Relaxed structures: La2CoAl8

One point defect at a time was put into La2CoAl8: Al vacancy (site 3 of 3); Al-on-La antisite. The perfect cell has 33 atoms. Its lattice was held, and the atoms relaxed.

La2CoAl8 (P4/mmm), relaxed in r2SCAN:
{"group": "P4/mmm", "cell": {"a": 4.331, "c": 11.539}, "sites": [["Al", "2e", 0, 0.5, 0.5], ["Al", "2h", 0.5, 0.5, 0.2983], ["Al", "4i", 0, 0.5, 0.1109], ["Co", "1a", 0, 0, 0], ["La", "2g", 0, 0, 0.3036]]}

La2CoAl8 (P4/mmm), relaxed in PBEsol:
{"group": "P4/mmm", "cell": {"a": 4.302, "c": 11.47}, "sites": [["Al", "2e", 0, 0.5, 0.5], ["Al", "2h", 0.5, 0.5, 0.3003], ["Al", "4i", 0, 0.5, 0.1118], ["Co", "1a", 0, 0, 0], ["La", "2g", 0, 0, 0.304]]}

A neutral Al vacancy (site 3 of 3) in La2CoAl8 (P4/mmm), 33-atom cell, relaxed in r2SCAN:
32
Lattice="4.3305 4.3305 0 -4.3305 8.661 0 0 0 11.5392" pbc="T T T"
Al 2.165 4.331 1.209
Al -2.185 4.375 1.219
Al 0.005 6.54 1.244
Al -2.145 8.617 1.219
Al -0.005 10.782 1.244
Al -2.165 6.496 3.335
La 0.016 0.083 3.379
La -0.016 4.247 3.379
La 0 8.661 3.49
Al 2.059 6.466 3.789
Al -2.059 10.856 3.789
Al 0 2.165 5.73
Al 2.165 4.331 5.73
Al -2.13 4.357 5.729
Al -0.072 6.431 5.729
Al -2.2 8.635 5.729
Al 0.072 10.891 5.729
Al 2.059 6.466 7.671
Al -2.059 10.857 7.671
La 0 8.661 7.969
La 0.016 0.083 8.08
La -0.016 4.248 8.08
Al -2.165 6.496 8.123
Al 2.165 4.331 10.25
Al -2.185 4.375 10.24
Al 0.005 6.54 10.215
Al -2.145 8.617 10.24
Al -0.005 10.782 10.215
Al 0 2.165 11.497
Co 0 4.488 11.499
Co 0 8.661 11.499
Co 0 12.834 11.499

A neutral Al vacancy (site 3 of 3) in La2CoAl8 (P4/mmm), 33-atom cell, relaxed in PBEsol:
32
Lattice="4.3022 4.3022 0 -4.3022 8.6045 0 0 0 11.4696" pbc="T T T"
Al 2.151 4.302 1.219
Al -2.138 8.582 1.227
Al 2.138 8.627 1.227
Al 0.003 6.499 1.253
Al -0.003 10.71 1.253
La 0.016 0.078 3.368
La -0.016 4.224 3.368
Al -2.151 6.453 3.378
La 0 8.604 3.475
Al 2.053 6.424 3.677
Al -2.053 10.785 3.677
Al 0 2.151 5.694
Al -2.12 4.318 5.695
Al 2.151 4.302 5.695
Al -0.059 6.394 5.695
Al -2.182 8.589 5.695
Al 0.059 10.815 5.695
Al 2.052 6.424 7.711
Al -2.052 10.785 7.711
La 0 8.604 7.915
La 0.016 0.079 8.022
La -0.016 4.223 8.022
Al -2.151 6.453 8.012
Al 0.006 6.499 10.137
Al -0.006 10.71 10.137
Al 2.151 4.302 10.171
Al -2.138 8.579 10.163
Al 2.138 8.63 10.163
Al 0 2.151 11.432
Co -0.004 4.47 11.43
Co 0 8.604 11.43
Co 0.004 12.739 11.43

A neutral Al-on-La antisite in La2CoAl8 (P4/mmm), 33-atom cell, relaxed in r2SCAN:
{"group": "Cmm2", "cell": {"a": 6.124, "b": 18.373, "c": 11.539}, "sites": [["Al", "2a", 0, 0, 0.2685], ["Al", "2b", 0, 0.5, 0.3025], ["Al", "2b", 0, 0.5, 0.7459], ["Al", "4c", 0.25, 0.25, 0.1087], ["Al", "4c", 0.25, 0.25, 0.5016], ["Al", "4c", 0.25, 0.25, 0.887], ["Al", "4e", 0, 0.1556, 0.2958], ["Al", "4e", 0, 0.1703, 0.7145], ["Al", "8f", 0.2274, 0.0756, 0.4737], ["Al", "8f", 0.2408, 0.4164, 0.1186], ["Al", "8f", 0.2431, 0.0848, 0.8962], ["Co", "2a", 0, 0, 0.0193], ["Co", "4e", 0, 0.3323, 0.0022], ["La", "2a", 0, 0, 0.6958], ["La", "4e", 0, 0.3283, 0.3046], ["La", "4e", 0, 0.3374, 0.6926]]}

A neutral Al-on-La antisite in La2CoAl8 (P4/mmm), 33-atom cell, relaxed in PBEsol:
{"group": "Cmm2", "cell": {"a": 6.084, "b": 18.253, "c": 11.47}, "sites": [["Al", "2a", 0, 0, 0.2865], ["Al", "2b", 0, 0.5, 0.3055], ["Al", "2b", 0, 0.5, 0.7162], ["Al", "4c", 0.25, 0.25, 0.1099], ["Al", "4c", 0.25, 0.25, 0.5007], ["Al", "4c", 0.25, 0.25, 0.8862], ["Al", "4e", 0, 0.1568, 0.3012], ["Al", "4e", 0, 0.1683, 0.7034], ["Al", "8f", 0.2378, 0.0784, 0.4865], ["Al", "8f", 0.2479, 0.0837, 0.8924], ["Al", "8f", 0.2481, 0.4177, 0.1177], ["Co", "2a", 0, 0, 0.0083], ["Co", "4e", 0, 0.3329, 0.0014], ["La", "2a", 0, 0, 0.6963], ["La", "4e", 0, 0.33, 0.3041], ["La", "4e", 0, 0.335, 0.6938]]}
